Relaxed crystal structures

Rb2RhH5 (P4/mmm), relaxed in r2SCAN:
{"group": "P4/mmm", "cell": {"a": 6.266, "c": 3.534}, "sites": [["Rb", "2e", 0, 0.5, 0.5], ["Rh", "1a", 0, 0, 0], ["H", "1b", 0, 0, 0.5], ["H", "4j", 0.1884, 0.1884, 0]]}

RbHSe (P21/m), relaxed in r2SCAN:
{"group": "P2_1/m", "cell": {"a": 4.698, "b": 5.374, "c": 7.142, "beta": 102.13}, "sites": [["Rb", "2e", 0.2441, 0.25, 0.2553], ["Se", "2e", 0.2505, 0.25, 0.7523], ["H", "2e", 0.5285, 0.25, 0.8925]]}

Rb2PtH4 (I4/mmm), relaxed in r2SCAN:
{"group": "I4/mmm", "cell": {"a": 5.982, "c": 8.172}, "sites": [["Rb", "4d", 0, 0.5, 0.25], ["Pt", "2a", 0, 0, 0], ["H", "8h", 0.1949, 0.1949, 0]]}

RbAuH2 (R-3m), relaxed in r2SCAN:
{"group": "R-3m", "cell": {"a": 4.822, "c": 14.805}, "sites": [["Rb", "3a", 0, 0, 0], ["Au", "3b", 0, 0, 0.5], ["H", "6c", 0, 0, 0.3895]]}

RbHTe (P4mm), relaxed in r2SCAN:
{"group": "P4mm", "cell": {"a": 4.731, "c": 4.285}, "sites": [["Rb", "1b", 0.5, 0.5, 0.51], ["Te", "1a", 0, 0, -0.0065], ["H", "1a", 0, 0, 0.3834]]}

RbHTe (P63mc), relaxed in r2SCAN:
{"group": "P6_3mc", "cell": {"a": 5.517, "c": 8.221}, "sites": [["Rb", "2a", 0, 0, 0], ["Te", "2b", "1/3", "2/3", 0.2483], ["H", "2b", "1/3", "2/3", 0.4511]]}

RbHTe (P-3m1), relaxed in r2SCAN:
{"group": "P-3m1", "cell": {"a": 5.522, "c": 8.213}, "sites": [["Rb", "1a", 0, 0, 0], ["Rb", "1b", 0, 0, 0.5], ["Te", "2d", "1/3", "2/3", 0.2446], ["H", "2d", "1/3", "2/3", 0.4476]]}

RbHTe (P63mc), relaxed in r2SCAN:
{"group": "P6_3mc", "cell": {"a": 5.495, "c": 8.619}, "sites": [["Rb", "2b", "1/3", "2/3", 0.253], ["Te", "2a", 0, 0, 0], ["H", "2a", 0, 0, 0.1938]]}

RbHSe (P63mc), relaxed in r2SCAN:
{"group": "P6_3mc", "cell": {"a": 5.215, "c": 7.958}, "sites": [["Rb", "2b", "1/3", "2/3", 0.256], ["Se", "2a", 0, 0, 0.0013], ["H", "2a", 0, 0, 0.1858]]}

RbHTe (R3m), relaxed in PBEsol:
{"group": "R3m", "cell": {"a": 5.655, "c": 10.773}, "sites": [["Rb", "3a", 0, 0, 0], ["Te", "3a", 0, 0, 0.4994], ["H", "3a", 0, 0, 0.6554]]}

RbAuH2 (P63/mmc), relaxed in PBEsol:
{"group": "P6_3/mmc", "cell": {"a": 4.735, "c": 9.988}, "sites": [["Rb", "2a", 0, 0, 0], ["Au", "2c", "1/3", "2/3", 0.25], ["H", "4f", "1/3", "2/3", 0.0857]]}

RbAuH2 (P63/mmc), relaxed in r2SCAN:
{"group": "P6_3/mmc", "cell": {"a": 4.771, "c": 10.098}, "sites": [["Rb", "2a", 0, 0, 0], ["Au", "2c", "1/3", "2/3", 0.25], ["H", "4f", "1/3", "2/3", 0.0879]]}
